Relaxed structures from a DFT study of the aqueous cleavage of the Si-O bond of Si(OH)3-OSi(OH)3 (a cluster model of SiO2) by water; 2 further explicit waters

They can include metastable forms and fragments. Learned potentials proposed many of the starting structures.

The reactants' complex (12 H, 10 O and 2 Si atoms, singlet), relaxed in B3LYP-D4 in a continuum of water:
24
pbc="F F F"
O -3.359 0.037 -1.056
Si -1.909 0.297 -0.341
O -1.893 -0.294 1.18
O -1.758 1.916 -0.363
O -0.717 -0.421 -1.201
Si 0.888 -0.651 -1.379
O 1.535 -1.081 0.062
O 1.616 0.703 -1.916
O 1.169 -1.86 -2.44
O -0.205 -2.408 1.664
O 0.837 2.691 -0.205
O 1.774 1.146 1.811
H -3.783 -0.826 -0.94
H -1.328 -1.076 1.388
H -0.847 2.294 -0.279
H 0.983 -1.655 0.651
H 1.421 1.531 -1.41
H 0.855 -1.769 -3.352
H -0.521 -3.275 1.361
H 0.063 -2.54 2.588
H 1.117 3.619 -0.214
H 1.207 2.286 0.623
H 1.751 0.324 1.273
H 1.103 1.012 2.497

The products' complex (12 H, 10 O and 2 Si atoms, singlet), relaxed in B3LYP-D4 in a continuum of water:
24
pbc="F F F"
O -3.684 -1.45 0.778
Si -2.212 -0.837 0.41
O -2.396 0.013 -0.995
O -1.186 -2.091 0.235
O -1.748 0.224 1.546
Si 2.397 -0.48 -0.08
O 3.943 -0.979 -0.262
O 1.725 -0.153 -1.521
O 1.469 -1.686 0.577
O 0.135 2.09 1.005
O -0.278 1.654 -1.629
O 2.511 0.802 0.914
H -3.743 -2.169 1.424
H -2.674 -0.475 -1.786
H 1.711 -2.019 1.455
H 4.118 -1.807 -0.732
H 0.997 0.518 -1.603
H -0.214 -1.94 0.335
H 0.015 2.967 1.399
H -0.02 2.19 0.034
H -0.396 2.239 -2.393
H -1.112 1.138 -1.533
H -1.05 0.909 1.374
H 1.689 1.34 1.048

An intermediate (12 H, 10 O and 2 Si atoms, singlet), relaxed in B3LYP-D4 in a continuum of water:
24
pbc="F F F"
O -3.489 0.066 -0.361
Si -1.963 0.564 -0.681
O -1.945 2.195 -0.861
O -1.571 -0.238 -2.044
O -0.925 0.18 0.516
Si 0.504 0.709 1.157
O 0.692 0.94 2.792
O 0.229 2.359 0.725
O 1.868 0.464 0.204
O 0.241 -2.916 -0.249
O 1.051 -1.012 -2.035
O 0.731 -1.191 1.667
H -4.005 0.565 0.29
H -1.179 2.584 -0.374
H -0.624 -0.5 -2.152
H 0.611 1.865 3.064
H 0.925 3.004 0.911
H 2.192 1.277 -0.215
H 0.568 -2.405 -1.027
H 0.798 -3.708 -0.206
H 1.501 -0.479 -1.34
H 1.644 -1.032 -2.8
H 1.584 -1.413 2.075
H 0.561 -1.877 0.945

An intermediate (12 H, 10 O and 2 Si atoms, singlet), relaxed in B3LYP-D4 in a continuum of water:
24
pbc="F F F"
O 1.965 -0.89 1.356
Si 0.958 0.39 1.689
O 1.82 1.327 2.72
O -0.418 -0.092 2.448
O 0.628 1.046 0.276
Si -0.618 1.184 -0.966
O -0.532 2.865 -0.879
O -1.649 0.194 -0.024
O 0.438 0.317 -2.015
O -1.864 1.294 -2.187
O -1.051 -2.525 -0.312
O 1.31 -1.836 -1.007
H 2.289 -1.458 2.072
H 1.36 2.042 3.185
H -1.159 -0.127 1.806
H 0.135 3.164 -0.245
H -2.556 0.188 -0.364
H 0.041 0.165 -2.887
H -1.815 2.098 -2.723
H -1.351 -1.602 -0.13
H 0.402 -2.253 -0.749
H -1.082 -2.982 0.543
H 1.711 -1.561 -0.125
H 1.037 -0.947 -1.482
